Relaxed point defects in Mg3Al14O24 (Cm)

Each is one defect in a periodic cell, named by the atoms that it adds and removes. Nearby atoms may have rearranged, and its site needn't be the most stable one. Unless it was free, the lattice is the bulk crystal's, which may come from another functional.

Mg in place of one O atom (Al28Mg7O47, charge +1, atomic moments summing to 0.4 μB), loosely relaxed in r2SCAN:
82
Lattice="-9.2863 -2.8395 -0.0035 3.3432 -5.6791 -7.2884 -3.3432 -5.6791 7.2884" pbc="T T T"
O -3.682 -6.938 -5.279
O 0.94 -5.677 -5.081
Al -2.513 -5.664 -4.597
Al -7.109 -9.924 -4.538
Al -7.112 -7.116 -4.545
Mg -4.001 -8.515 -4.063
O -1.243 -6.991 -3.96
O -5.926 -5.69 -4.029
O -1.216 -4.372 -3.994
O -6.025 -8.515 -3.916
Al 0.03 -5.665 -3.358
O -7.965 -9.776 -2.872
O -7.958 -7.25 -2.874
O -3.246 -5.522 -2.807
Al -5.018 -5.705 -2.439
Al -6.73 -8.516 -2.152
Al -2.138 -9.933 -2.14
Al -2.152 -7.11 -2.147
Al -2.15 -4.19 -2.027
Mg -8.359 -11.381 -1.829
Mg -8.34 -5.657 -1.81
O -0.935 -5.685 -1.782
O -5.568 -9.897 -1.486
O -1.005 -8.518 -1.477
O -5.573 -7.14 -1.482
O -5.598 -4.312 -1.538
O -0.944 -2.839 -1.409
Mg -4.133 -8.518 -1.013
O -7.367 -8.516 -0.362
O -7.314 -2.846 -0.379
O -2.789 -9.897 -0.271
O -2.786 -7.14 -0.275
O -2.686 -4.289 -0.257
O -2.696 -1.394 -0.256
O -7.443 -11.364 -0.128
O -7.433 -5.673 -0.112
Mg -0.025 -5.653 -0.017
Mg -9.24 -2.861 -0.024
Al -6.184 -12.818 0.247
Al -6.291 -9.943 0.277
Al -1.615 -8.522 0.316
Al -6.287 -7.093 0.286
Al -6.182 -4.227 0.251
Al -1.675 -2.836 0.334
Al -3.259 -11.367 0.615
Al -3.266 -5.672 0.611
O -5.038 -11.344 0.888
O -5.098 -8.519 0.856
O -5.037 -5.693 0.893
O -5.124 -2.841 0.939
O -9.692 -12.621 1.048
O -9.688 -10.112 1.052
O -9.673 -6.918 1.091
O -9.678 -4.419 1.083
Al -8.337 -11.387 1.502
Al -8.341 -5.651 1.515
O -7.042 -10.091 1.989
O -7.035 -6.946 2
O -7.02 -4.42 2.023
O -2.393 -8.525 2.135
O -2.408 -5.684 2.191
O -2.398 -2.834 2.162
Al -4.197 -8.515 2.421
Al -4.193 -2.842 2.411
Al -10.471 -9.93 2.745
Al -5.851 -5.693 2.7
Al -10.468 -7.106 2.754
Mg -7.48 -8.519 3.057
O -9.387 -8.524 3.341
O -4.558 -6.985 3.304
O -9.271 -5.668 3.288
O -4.581 -4.368 3.335
Al -3.293 -5.695 3.943
O -11.297 -9.783 4.398
O -11.304 -7.269 4.401
O -6.59 -5.824 4.494
O -6.423 -8.515 4.598
Al -8.363 -5.665 4.862
Al -9.946 -8.525 5.153
Al -5.488 -7.162 5.264
O -4.268 -5.675 5.52
O -8.942 -7.06 5.755

Mg in place of one O atom (Al28Mg7O47, charge -1, atomic moments summing to 0.4 μB), loosely relaxed in r2SCAN:
82
Lattice="-9.2863 -2.8395 -0.0035 3.3432 -5.6791 -7.2884 -3.3432 -5.6791 7.2884" pbc="T T T"
Mg -5.944 -8.52 -7.243
O -3.703 -6.879 -5.308
O 1.186 -5.581 -5.088
O -0.874 -6.539 -4.769
Al -0.972 -8.373 -4.619
Al -2.514 -5.623 -4.632
Al -7.071 -9.903 -4.523
Al -7.019 -7.094 -4.502
Mg -3.881 -8.47 -4.03
O -5.927 -5.648 -3.997
O -1.227 -4.276 -3.968
O -5.93 -8.493 -3.869
Al 0.06 -5.626 -3.45
O -7.944 -9.735 -2.885
O -7.937 -7.223 -2.855
O -3.323 -5.408 -2.904
Al -5.061 -11.358 -2.373
Al -5.016 -5.667 -2.412
Al -2.049 -7.405 -2.272
Al -6.714 -8.486 -2.154
Al -2.172 -4.235 -2.052
Al -2.164 -10.014 -2.035
Mg 0.823 -8.515 -1.895
O -0.956 -5.772 -1.892
Mg -8.375 -5.659 -1.769
O -5.604 -9.866 -1.522
O -5.568 -7.112 -1.463
O -5.629 -4.301 -1.485
O -0.981 -2.882 -1.359
O -1.006 -8.669 -1.286
Mg -4.13 -8.553 -0.964
O -7.405 -8.479 -0.379
O -2.666 -4.367 -0.258
O -7.352 -2.85 -0.334
O -7.539 -11.32 -0.187
O -2.809 -7.195 -0.208
O -2.746 -1.437 -0.157
O -2.84 -9.992 -0.12
O -7.447 -5.673 -0.075
Mg -0.098 -5.665 -0.063
Al -6.35 -9.925 0.217
Al -6.211 -12.803 0.26
Al -6.295 -7.085 0.3
Al -6.189 -4.211 0.323
Al -1.672 -8.574 0.403
Al -1.727 -2.876 0.399
Al -3.283 -5.713 0.639
O -5.177 -11.249 0.66
Al -3.383 -11.486 0.851
O -5.13 -8.493 0.857
O -5.057 -5.708 0.911
O -5.177 -2.847 1.039
O -9.649 -12.583 1.101
O -9.718 -10.082 1.081
O -9.682 -6.949 1.122
O -9.662 -4.451 1.103
Al -8.349 -11.329 1.469
Al -8.351 -5.677 1.55
O -7.065 -10.042 1.945
O -7.046 -6.962 2.032
O -7.043 -4.448 2.089
O -2.39 -8.504 2.185
O -2.425 -5.702 2.222
O -2.391 -2.86 2.211
Al -4.196 -8.491 2.4
Al -5.857 -5.721 2.749
Al -10.488 -9.917 2.769
Al -10.515 -7.103 2.786
Mg -7.495 -8.535 3.104
O -4.582 -7.029 3.325
O -9.274 -5.679 3.322
O -9.411 -8.521 3.383
O -4.609 -4.513 3.368
Al -3.341 -5.724 3.972
O -2.034 -6.956 4.436
O -2.052 -4.459 4.445
O -6.636 -5.843 4.568
O -6.47 -8.509 4.676
Al -9.996 -8.534 5.191
Al -5.547 -7.185 5.376
O -4.294 -5.761 5.587
O -8.986 -7.09 5.768

Mg in place of one O atom (Al28Mg7O47, charge -3, atomic moments summing to 0.4 μB), loosely relaxed in r2SCAN:
82
Lattice="-9.2863 -2.8395 -0.0035 3.3432 -5.6791 -7.2884 -3.3432 -5.6791 7.2884" pbc="T T T"
O -3.676 -6.948 -5.228
O 0.953 -5.693 -5.109
Al -1.016 -8.671 -4.656
Al -7.149 -9.93 -4.553
Al -2.477 -5.653 -4.597
Al -7.111 -7.126 -4.533
Mg -3.991 -8.617 -4.092
O -1.189 -4.369 -4.077
O -1.262 -6.911 -3.951
O -5.815 -5.712 -3.973
O -6.049 -8.521 -3.924
Al -0.003 -5.662 -3.412
O 1.271 -6.942 -2.882
O 1.303 -4.434 -2.873
O -3.253 -5.597 -2.732
Al -4.784 -11.186 -2.396
Al -5.014 -5.681 -2.367
Al -2.301 -9.737 -2.299
Al -6.783 -8.548 -2.17
Al -2.152 -7.132 -2.035
Al -2.186 -4.249 -1.901
Mg 0.849 -2.804 -1.905
Mg -8.408 -11.382 -1.822
O -0.951 -5.655 -1.766
O -5.627 -7.161 -1.558
O -5.719 -9.876 -1.46
O -5.556 -4.247 -1.525
O -0.989 -2.882 -1.362
O -0.99 -8.424 -1.221
Mg -4.176 -8.561 -0.921
O -7.511 -8.51 -0.421
O -7.305 -2.793 -0.382
O -7.53 -5.634 -0.222
O -2.727 -4.286 -0.151
O -2.698 -1.383 -0.241
O -7.473 -11.389 -0.1
O -2.784 -6.997 -0.068
Mg -0.138 -5.653 0.038
Al -6.402 -7.095 0.163
Al -6.194 -4.219 0.225
Al -6.129 -12.796 0.256
Al -6.377 -9.925 0.272
Al -3.283 -11.219 0.446
Al -1.736 -2.819 0.399
Al -1.645 -8.405 0.488
O -3.16 -9.461 0.606
O -5.167 -5.781 0.632
O -5.326 -8.487 0.81
O -5.081 -11.342 0.874
Al -3.37 -5.557 0.899
O -5.148 -2.833 0.987
O -9.688 -12.633 1.071
O -9.572 -10.109 1.137
O -9.687 -6.875 1.095
O -9.685 -4.384 1.063
Al -8.314 -11.422 1.54
Al -8.36 -5.629 1.47
O -7.116 -6.964 1.837
O -7.001 -4.469 1.925
O -7.046 -10.101 2.03
Al -4.022 -8.667 2.116
O -2.097 -5.737 2.207
O -2.398 -2.822 2.209
O -2.178 -8.43 2.389
Al -5.786 -5.834 2.535
O -4.191 -4.806 2.521
Al -10.293 -9.909 2.842
Al -10.401 -7.069 2.796
O -4.423 -7.152 3.034
Mg -7.34 -8.423 3.072
O -9.243 -5.623 3.286
O -9.245 -8.464 3.417
Al -3.232 -5.792 3.811
O -6.574 -6.185 4.156
O -11.294 -7.267 4.407
O -11.175 -9.745 4.458
O -6.426 -8.623 4.683
Al -9.887 -8.44 5.173
Al -5.534 -7.182 5.276
O -4.215 -5.831 5.352
O -8.89 -6.972 5.761
Mg -3.344 -5.683 7.171

Mg in place of one O atom (Al28Mg7O47, charge -5, atomic moments summing to 0.4 μB), loosely relaxed in r2SCAN:
82
Lattice="-9.2863 -2.8395 -0.0035 3.3432 -5.6791 -7.2884 -3.3432 -5.6791 7.2884" pbc="T T T"
O -3.686 -6.903 -5.235
O 1.004 -5.686 -5.146
Al -7.139 -9.934 -4.562
Al -1.032 -8.633 -4.617
Al -7.089 -7.109 -4.582
Al -2.463 -5.578 -4.615
Mg -4.015 -8.619 -4.21
O -1.145 -4.304 -4.211
O -6.02 -8.512 -3.966
O -1.195 -6.812 -4.04
O -5.801 -5.729 -3.958
Al 0.038 -5.551 -3.496
O -7.93 -7.235 -2.897
O 1.294 -6.902 -2.922
O -3.259 -5.636 -2.755
Al -2.351 -9.56 -2.41
Al -5.007 -5.667 -2.372
Al -4.679 -11.221 -2.258
Al -6.754 -8.538 -2.205
Al -1.863 -7.187 -2.234
O -0.935 -5.489 -1.904
Mg 0.747 -2.8 -1.906
Mg -8.423 -11.348 -1.838
Al -2.264 -4.317 -1.81
O -5.573 -7.158 -1.569
O -5.693 -9.859 -1.496
O -5.56 -4.256 -1.495
O -1.063 -2.979 -1.292
O -0.603 -7.647 -0.992
Mg -4.091 -8.462 -0.899
O -7.49 -8.505 -0.466
O -7.558 -5.664 -0.256
O -7.338 -2.815 -0.349
O -2.722 -1.465 -0.181
O -7.459 -11.372 -0.102
Mg -0.142 -5.832 -0.087
O -2.792 -4.362 -0.075
Al -6.402 -7.097 0.142
Al -6.36 -9.914 0.24
O -2.938 -7.082 0.199
Al -6.225 -4.234 0.242
Al -6.171 -12.791 0.28
Al -3.372 -11.262 0.35
Al -1.621 -8.386 0.342
Al -1.751 -2.898 0.441
O -3.126 -9.535 0.562
O -5.317 -8.486 0.747
O -5.218 -5.755 0.665
O -5.124 -11.343 0.88
O -9.661 -12.589 1.02
Al -3.435 -5.604 1.024
O -5.189 -2.836 1.023
O -9.71 -6.959 1.095
O -9.697 -4.428 1.051
O -9.547 -10.057 1.285
Al -8.394 -5.691 1.444
Al -8.311 -11.359 1.545
O -7.132 -6.993 1.801
O -7.062 -4.51 1.901
O -7.031 -10.046 2.028
Al -3.957 -8.623 1.989
O -2.405 -2.848 2.236
O -2.137 -5.716 2.303
O -2.16 -8.454 2.387
Al -5.837 -5.849 2.577
O -4.259 -4.78 2.613
Al -10.398 -7.089 2.836
Al -10.315 -9.919 2.873
O -4.415 -7.135 2.921
Mg -7.343 -8.367 3.122
O -9.248 -5.638 3.278
O -9.25 -8.46 3.471
Al -3.261 -5.825 3.861
O -6.656 -6.391 4.13
O -11.151 -9.778 4.48
O -11.308 -7.289 4.466
O -6.468 -8.717 4.734
Al -9.912 -8.456 5.202
Al -5.589 -7.266 5.339
O -4.138 -6.171 5.384
O -8.927 -7.013 5.8
Mg -3.398 -5.693 7.149

Al in place of one O atom (Al29Mg6O47, charge +1), loosely relaxed in r2SCAN:
82
Lattice="-9.2863 -2.8395 -0.0035 3.3432 -5.6791 -7.2884 -3.3432 -5.6791 7.2884" pbc="T T T"
O -3.674 -6.933 -5.294
O 0.938 -5.689 -5.07
Al -2.503 -5.62 -4.634
Al -7.119 -9.932 -4.527
Al -7.104 -7.117 -4.535
Mg -4.027 -8.492 -4.051
O -1.167 -4.352 -4.062
O -5.901 -5.718 -4.033
O -6.042 -8.529 -3.897
O -1.299 -7.001 -3.943
Al 0.007 -5.658 -3.36
O -7.967 -7.259 -2.862
O 1.3 -6.946 -2.854
O -3.199 -5.314 -2.941
Al -4.879 -5.836 -2.441
Al -2.252 -7.018 -2.153
Al -2.169 -9.921 -2.145
Al -6.779 -8.53 -2.139
Al -2.154 -4.133 -2.023
Mg -8.422 -11.395 -1.83
Mg -8.318 -5.656 -1.806
O -0.969 -5.66 -1.78
O -5.58 -4.407 -1.554
O -5.492 -9.855 -1.479
O -1.079 -8.476 -1.486
O -5.617 -7.234 -1.414
O -0.933 -2.814 -1.391
Al -4.114 -8.443 -1.143
O -7.4 -8.559 -0.353
O -7.291 -2.881 -0.389
O -2.874 -9.845 -0.25
O -7.442 -11.383 -0.159
O -2.864 -7.207 -0.184
O -2.679 -4.294 -0.247
O -2.677 -1.365 -0.236
O -7.442 -5.698 -0.092
Mg -0.049 -5.647 -0.008
Mg -9.218 -2.884 -0.021
Al -6.18 -12.838 0.238
Al -6.164 -4.263 0.237
Al -6.29 -9.955 0.252
Al -1.625 -8.526 0.33
Al -6.318 -7.124 0.311
Al -1.671 -2.829 0.352
Al -3.267 -11.349 0.633
Al -3.283 -5.667 0.63
O -5.051 -8.522 0.774
O -5.044 -11.355 0.871
O -5.049 -5.703 0.908
O -5.116 -2.859 0.932
O -9.7 -12.637 1.027
O -9.694 -10.119 1.043
O -9.675 -6.914 1.109
O -9.674 -4.423 1.101
Al -8.335 -11.391 1.49
Al -8.34 -5.655 1.534
O -7.038 -10.072 1.93
O -7.03 -6.97 2.021
O -7.023 -4.426 2.04
O -2.366 -8.53 2.152
O -2.396 -5.682 2.195
O -2.402 -2.83 2.174
Al -4.166 -8.497 2.381
Al -4.2 -2.84 2.412
Al -5.847 -5.698 2.707
Al -10.451 -9.949 2.757
Al -10.462 -7.115 2.771
Mg -7.462 -8.562 3.089
O -9.375 -8.537 3.345
O -4.539 -6.978 3.287
O -9.269 -5.667 3.306
O -4.581 -4.362 3.337
Al -3.285 -5.69 3.943
O -11.293 -9.784 4.401
O -11.3 -7.272 4.409
O -6.585 -5.803 4.502
O -6.406 -8.442 4.623
Al -8.354 -5.685 4.868
Al -9.911 -8.575 5.153
Al -5.471 -7.119 5.287
O -4.267 -5.645 5.531
O -8.924 -7.082 5.756

Al in place of one O atom (Al29Mg6O47, charge +3), loosely relaxed in r2SCAN:
82
Lattice="-9.2863 -2.8395 -0.0035 3.3432 -5.6791 -7.2884 -3.3432 -5.6791 7.2884" pbc="T T T"
O -3.692 -6.922 -5.275
O 0.922 -5.668 -5.078
Al -2.509 -5.668 -4.597
Al -7.118 -9.933 -4.546
Al -7.121 -7.112 -4.547
Mg -4.076 -8.523 -4.214
O -5.923 -5.691 -4.034
O -1.237 -4.378 -3.967
O -6.027 -8.513 -3.922
O -1.276 -7.022 -3.912
Al 0.039 -5.659 -3.344
O -7.945 -9.775 -2.859
O -7.936 -7.244 -2.858
O -3.259 -5.698 -2.778
Al -5.044 -5.67 -2.443
Al -6.718 -8.514 -2.167
Al -2.066 -9.936 -2.119
Al -2.068 -7.111 -2.123
Al -2.158 -4.201 -2.027
Mg -8.35 -11.39 -1.829
O -0.919 -5.686 -1.759
Mg -8.368 -5.649 -1.804
O -5.423 -9.837 -1.483
O -1.003 -8.521 -1.459
O -5.418 -7.2 -1.49
O -5.599 -4.304 -1.535
O -0.969 -2.841 -1.416
Al -4.126 -8.519 -0.957
O -7.308 -8.515 -0.377
O -7.314 -2.844 -0.374
O -2.875 -9.845 -0.325
O -2.875 -7.196 -0.328
O -2.698 -4.308 -0.272
O -2.704 -1.376 -0.267
O -7.426 -11.343 -0.133
O -7.414 -5.692 -0.127
Mg -9.265 -8.476 -0.01
Mg -9.231 -2.879 -0.02
Al -6.181 -12.823 0.245
Al -6.18 -4.225 0.246
Al -6.278 -9.95 0.291
Al -1.606 -8.519 0.338
Al -6.276 -7.082 0.296
Al -1.689 -2.839 0.326
Al -3.272 -11.366 0.615
Al -3.278 -5.674 0.606
O -5.016 -8.518 0.792
O -5.041 -11.338 0.9
O -5.04 -5.699 0.896
O -9.709 -12.623 1.035
O -9.707 -10.101 1.041
O -5.135 -2.841 0.954
O -9.68 -6.919 1.091
O -9.682 -4.428 1.082
Al -8.342 -11.37 1.493
Al -8.348 -5.666 1.503
O -7.029 -10.08 2
O -7.02 -6.957 2.005
O -7.028 -4.438 2.021
O -2.405 -8.527 2.125
O -2.436 -5.693 2.185
O -2.403 -2.834 2.16
Al -4.199 -8.514 2.449
Al -4.189 -2.844 2.411
Al -10.482 -9.922 2.749
Al -5.851 -5.689 2.696
Al -10.479 -7.111 2.751
Mg -7.505 -8.514 3.06
O -9.402 -8.525 3.341
O -4.589 -6.98 3.323
O -9.27 -5.666 3.293
O -4.629 -4.336 3.377
Al -3.296 -5.702 3.948
O -2.022 -6.951 4.401
O -2.032 -4.432 4.401
O -6.603 -5.661 4.522
O -6.446 -8.52 4.602
Al -8.384 -5.691 4.86
Al -9.963 -8.524 5.151
Al -5.501 -7.157 5.262
O -4.269 -5.676 5.535
O -8.947 -7.059 5.76

Al in place of one O atom (Al29Mg6O47, charge +5), loosely relaxed in r2SCAN:
82
Lattice="-9.2863 -2.8395 -0.0035 3.3432 -5.6791 -7.2884 -3.3432 -5.6791 7.2884" pbc="T T T"
O -3.681 -6.886 -5.308
O 0.903 -5.653 -5.079
Mg -4.413 -8.534 -4.84
Al -0.863 -8.522 -4.848
Al -7.142 -7.095 -4.553
Al -2.511 -5.668 -4.586
Al -7.145 -9.944 -4.53
O -5.913 -5.698 -4.063
O -6.057 -8.503 -3.919
O -1.3 -7.024 -3.858
O -1.247 -4.384 -3.923
Al 0.073 -5.621 -3.34
O -7.912 -7.219 -2.86
O -7.95 -9.759 -2.844
O -3.236 -5.761 -2.753
Al -5.037 -5.69 -2.455
Al -6.7 -8.503 -2.164
Al -1.945 -10.107 -2.075
Al -1.936 -6.929 -2.059
Al -2.134 -4.165 -2.014
Mg -8.374 -11.388 -1.855
Mg -8.358 -5.645 -1.794
O -0.836 -5.608 -1.714
O -1.148 -8.524 -1.57
O -5.359 -9.799 -1.474
O -5.351 -7.241 -1.494
O -5.589 -4.321 -1.546
O -0.96 -2.831 -1.396
Al -4.238 -8.517 -0.689
O -2.903 -9.819 -0.406
O -7.277 -8.508 -0.367
O -2.902 -7.225 -0.413
O -2.695 -4.312 -0.277
O -7.303 -2.854 -0.334
O -2.676 -1.356 -0.262
O -7.442 -11.33 -0.162
O -7.412 -5.702 -0.123
Mg -9.233 -2.923 -0.071
Mg -9.214 -8.44 0.039
Al -6.15 -12.815 0.222
Al -6.14 -4.246 0.227
Al -6.316 -9.965 0.314
Al -1.616 -8.53 0.333
Al -6.307 -7.069 0.337
Al -1.694 -2.841 0.345
Al -3.283 -11.37 0.617
Al -3.281 -5.668 0.6
O -5.043 -11.32 0.9
O -5.053 -8.521 0.895
O -5.032 -5.725 0.898
O -9.704 -12.644 1
O -9.726 -10.109 0.995
O -5.131 -2.841 0.968
O -9.691 -6.897 1.105
O -9.638 -4.39 1.128
Al -8.347 -11.345 1.472
Al -8.349 -5.687 1.517
O -7.046 -10.08 2.013
O -7.032 -6.962 2.034
O -6.996 -4.481 2.008
O -2.421 -8.535 2.092
O -2.44 -5.706 2.174
O -2.414 -2.822 2.174
Al -4.2 -8.517 2.522
Al -10.469 -9.921 2.738
Al -5.846 -5.699 2.708
Al -10.476 -7.101 2.765
Mg -7.513 -8.518 3.081
O -9.408 -8.524 3.329
O -9.273 -5.656 3.315
O -4.596 -6.976 3.352
O -4.654 -4.332 3.423
Al -3.261 -5.737 3.919
O -11.288 -9.81 4.383
O -2.041 -4.446 4.407
O -6.449 -8.521 4.611
O -6.584 -5.605 4.551
Al -8.378 -5.68 4.869
Al -9.952 -8.533 5.149
Al -5.486 -7.188 5.269
O -4.202 -5.756 5.534
O -8.936 -7.062 5.756

Al in place of one O atom (Al29Mg6O47, charge -1), loosely relaxed in r2SCAN:
82
Lattice="-9.2863 -2.8395 -0.0035 3.3432 -5.6791 -7.2884 -3.3432 -5.6791 7.2884" pbc="T T T"
O -3.688 -6.894 -5.267
O 1.026 -5.642 -5.055
Al -1.088 -8.514 -4.65
Al -2.496 -5.579 -4.626
Al -7.135 -9.93 -4.512
Al -7.063 -7.114 -4.511
O -1.119 -6.722 -4.191
Mg -3.921 -8.527 -4.006
O -5.882 -5.691 -3.989
O -1.188 -4.279 -4.024
O -5.996 -8.522 -3.875
Al 0.032 -5.602 -3.375
O -3.255 -5.43 -2.892
O -7.977 -9.759 -2.844
O -7.943 -7.243 -2.839
Al -4.964 -11.309 -2.411
Al -2.116 -9.774 -2.391
Al -4.962 -5.728 -2.399
Al -2.17 -7.226 -2.345
Al -6.738 -8.52 -2.138
Al -2.178 -4.219 -1.983
Mg -8.421 -11.373 -1.821
Mg -8.396 -5.659 -1.803
O -0.978 -5.709 -1.805
O -5.57 -9.854 -1.452
O -5.583 -7.168 -1.453
O -5.601 -4.327 -1.507
O -1.036 -8.523 -1.331
O -0.99 -2.845 -1.348
Al -4.029 -8.548 -1.014
O -7.424 -8.515 -0.376
O -7.335 -2.841 -0.356
O -2.702 -4.337 -0.207
O -2.728 -1.358 -0.209
O -7.478 -11.348 -0.131
O -7.482 -5.673 -0.119
O -2.912 -7.224 0.009
Mg -0.09 -5.656 -0.008
O -2.95 -9.78 0.069
Al -6.192 -12.809 0.277
Al -6.326 -9.928 0.26
Al -6.329 -7.097 0.257
Al -6.2 -4.229 0.285
Al -1.643 -8.519 0.41
Al -1.754 -2.836 0.404
Al -3.307 -11.362 0.719
Al -3.311 -5.676 0.721
O -5.098 -11.306 0.843
O -5.112 -8.51 0.766
O -5.097 -5.726 0.853
O -5.161 -2.844 0.985
O -9.668 -12.62 1.08
O -9.672 -10.102 1.098
O -9.71 -6.918 1.124
O -9.705 -4.421 1.101
Al -8.333 -11.369 1.513
Al -8.373 -5.663 1.522
O -7.069 -7.001 1.942
O -7.051 -10.036 1.968
O -7.047 -4.469 2.029
O -2.336 -5.712 2.231
O -2.447 -2.834 2.224
Al -4.117 -8.525 2.307
O -2.304 -8.515 2.26
Al -5.858 -5.793 2.671
Al -10.431 -9.927 2.8
Al -10.506 -7.091 2.799
Mg -7.456 -8.497 3.122
O -4.482 -4.636 3.138
O -4.534 -7.091 3.258
O -9.291 -5.658 3.32
O -9.372 -8.507 3.397
Al -3.302 -5.762 3.938
O -6.653 -6.044 4.345
O -11.284 -9.785 4.452
O -2.047 -4.445 4.45
O -6.466 -8.55 4.706
Al -9.943 -8.512 5.191
Al -5.547 -7.159 5.3
O -4.336 -5.669 5.493
O -8.955 -7.027 5.781
Mg -3.349 -5.694 7.259

Al in place of one O atom (Al29Mg6O47, charge -3), loosely relaxed in r2SCAN:
82
Lattice="-9.2863 -2.8395 -0.0035 3.3432 -5.6791 -7.2884 -3.3432 -5.6791 7.2884" pbc="T T T"
O -3.635 -6.962 -5.215
O 0.818 -5.688 -5.138
Al -0.905 -8.514 -4.831
Al 2.05 -7.073 -4.564
Al -2.524 -5.669 -4.551
Al -7.197 -7.115 -4.542
Mg -4.242 -8.536 -4.229
O -6.236 -8.533 -3.965
O -1.297 -6.984 -3.962
O -1.253 -4.353 -4.046
O -5.941 -5.742 -3.916
Al -0.068 -5.655 -3.437
O 1.135 -6.922 -2.969
O 1.162 -4.404 -2.951
O -3.228 -5.497 -2.817
Al -4.919 -11.032 -2.33
Al -4.954 -5.985 -2.322
Al -6.934 -8.525 -2.143
Al -2.006 -9.875 -2.002
Al -2.084 -7.158 -1.977
Al -2.169 -4.203 -2.029
Mg -8.051 -11.293 -1.779
Al -4.028 -8.564 -1.755
Mg -8.259 -5.712 -1.779
O -0.938 -5.619 -1.831
O -6.235 -10.087 -1.503
O -6.142 -7.03 -1.457
O -5.567 -4.372 -1.506
O -0.703 -8.487 -1.357
O -0.931 -2.847 -1.408
O -7.308 -2.841 -0.368
O -2.723 -4.247 -0.253
O -2.73 -1.429 -0.296
O -7.606 -8.536 -0.233
O -2.221 -10.139 -0.149
O -2.243 -6.863 -0.087
O -7.48 -11.466 0.038
Mg -0.043 -11.291 -0.019
Mg -0.275 -5.756 0.038
O -7.52 -5.602 -0.016
Al -6.174 -12.795 0.261
Al -6.395 -9.926 0.313
Al -1.49 -8.52 0.344
Al -6.427 -7.145 0.317
Al -6.191 -4.25 0.252
Al -1.698 -2.827 0.325
Al -3.287 -11.335 0.508
Al -3.251 -5.655 0.637
O -5.055 -11.333 0.89
O -5.036 -5.705 0.91
O -5.127 -2.847 0.946
O -5.311 -8.513 0.98
O -9.723 -6.908 1.117
O -9.734 -4.393 1.075
O -9.581 -12.632 1.204
O -9.572 -10.156 1.236
Al -8.391 -5.616 1.577
Al -8.311 -11.427 1.655
O -7.093 -6.905 2.047
O -7.009 -4.416 2.021
O -7.056 -10.124 2.068
O -2.401 -8.52 2.128
O -2.379 -5.656 2.244
O -2.444 -2.835 2.153
Al -4.22 -8.518 2.368
Al -5.841 -5.687 2.727
Al -10.416 -9.961 2.827
Al -10.45 -7.085 2.803
Mg -7.461 -8.515 3.066
O -4.512 -6.996 3.263
O -9.303 -5.619 3.289
O -4.534 -4.39 3.329
O -9.358 -8.51 3.389
Al -3.249 -5.699 3.934
O -11.267 -9.796 4.43
O -11.269 -7.259 4.435
O -6.511 -5.853 4.449
O -6.396 -8.508 4.594
Al -9.862 -8.513 5.195
Al -5.466 -7.151 5.244
O -4.19 -5.741 5.473
O -8.913 -6.986 5.764

Al in place of one O atom (Al29Mg6O47, charge +2, atomic moments summing to 0.4 μB), loosely relaxed in r2SCAN:
82
Lattice="-9.2863 -2.8395 -0.0035 3.3432 -5.6791 -7.2884 -3.3432 -5.6791 7.2884" pbc="T T T"
O -3.69 -6.926 -5.282
O 0.938 -5.675 -5.071
Al -2.513 -5.656 -4.598
Al -7.109 -9.93 -4.536
Al -7.111 -7.114 -4.546
Mg -4.023 -8.51 -4.095
O -5.92 -5.691 -4.035
O -1.212 -4.368 -4.001
O -6.024 -8.514 -3.913
O -1.257 -7.002 -3.943
Al 0.033 -5.658 -3.349
O -7.953 -9.776 -2.857
O -7.94 -7.245 -2.859
O -3.243 -5.533 -2.806
Al -5.01 -5.694 -2.448
Al -6.73 -8.516 -2.159
Al -2.146 -7.092 -2.156
Al -2.144 -9.954 -2.133
Al -2.156 -4.186 -2.02
Mg -8.386 -11.387 -1.83
O -0.935 -5.688 -1.77
Mg -8.355 -5.649 -1.806
O -5.471 -9.849 -1.47
O -1.045 -8.519 -1.479
O -5.462 -7.197 -1.472
O -5.603 -4.324 -1.537
O -0.955 -2.839 -1.402
Al -4.098 -8.532 -1.059
O -7.336 -8.514 -0.372
O -7.313 -2.849 -0.376
O -2.87 -9.852 -0.259
O -2.877 -7.194 -0.29
O -2.687 -4.304 -0.254
O -2.698 -1.381 -0.247
O -7.439 -11.347 -0.142
O -7.42 -5.689 -0.119
Mg 0 -5.639 -0.013
Mg -9.235 -2.874 -0.02
Al -6.186 -12.821 0.247
Al -6.283 -9.947 0.279
Al -1.615 -8.521 0.328
Al -6.275 -7.09 0.288
Al -6.181 -4.228 0.251
Al -1.679 -2.838 0.341
Al -3.273 -11.369 0.633
Al -3.278 -5.676 0.615
O -5.02 -8.519 0.768
O -5.047 -11.343 0.893
O -5.043 -5.695 0.895
O -5.129 -2.843 0.946
O -9.702 -12.621 1.034
O -9.704 -10.104 1.04
O -9.673 -6.919 1.098
O -9.676 -4.426 1.088
Al -8.339 -11.375 1.491
Al -8.34 -5.66 1.513
O -7.032 -10.073 1.982
O -7.019 -6.964 1.994
O -7.026 -4.429 2.031
O -2.387 -8.523 2.135
O -2.421 -5.686 2.19
O -2.4 -2.835 2.168
Al -4.185 -8.513 2.412
Al -4.193 -2.844 2.411
Al -10.477 -9.925 2.75
Al -5.852 -5.7 2.7
Al -10.473 -7.109 2.759
Mg -7.49 -8.517 3.069
O -9.394 -8.525 3.344
O -4.563 -6.986 3.296
O -9.268 -5.667 3.297
O -4.617 -4.35 3.361
Al -3.299 -5.698 3.947
O -11.304 -9.784 4.401
O -2.031 -4.43 4.406
O -6.592 -5.807 4.497
O -6.432 -8.513 4.607
Al -8.36 -5.679 4.861
Al -9.954 -8.527 5.154
Al -5.497 -7.164 5.274
O -4.28 -5.672 5.531
O -8.948 -7.056 5.759
